Relaxed structures from a DFT study of an ordered alloy with Al on 1 of 16 Si sites in Si (Fd-3m); neutral Si15Al cell of symmetry F-43m, in shear on (111) along [11-2]

They can include metastable forms, forms that only their symmetry keeps from distorting, and reference structures, such as a clean host or a free molecule. Many lattices were held, and may come from another functional.

The crystal (Si), relaxed in r2SCAN with its shear strain held at 33.25% and its other strains free:
{"group": "C2/m", "cell": {"a": 6.227, "b": 3.978, "c": 4.4, "beta": 134.93}, "sites": [["Si", "4i", 0.25, 0, 0.3616]]}

The crystal (Si), relaxed in r2SCAN with its shear strain held at 34.12% and its other strains free:
{"group": "C2/m", "cell": {"a": 6.215, "b": 3.979, "c": 4.373, "beta": 134.63}, "sites": [["Si", "4i", 0.2499, 0, 0.3608]]}

The crystal (Si), relaxed in PBEsol with its shear strain held at 28% and its other strains free:
{"group": "C2/m", "cell": {"a": 6.249, "b": 3.953, "c": 4.31, "beta": 133.29}, "sites": [["Si", "4i", 0.1136, 0.5, 0.8631]]}
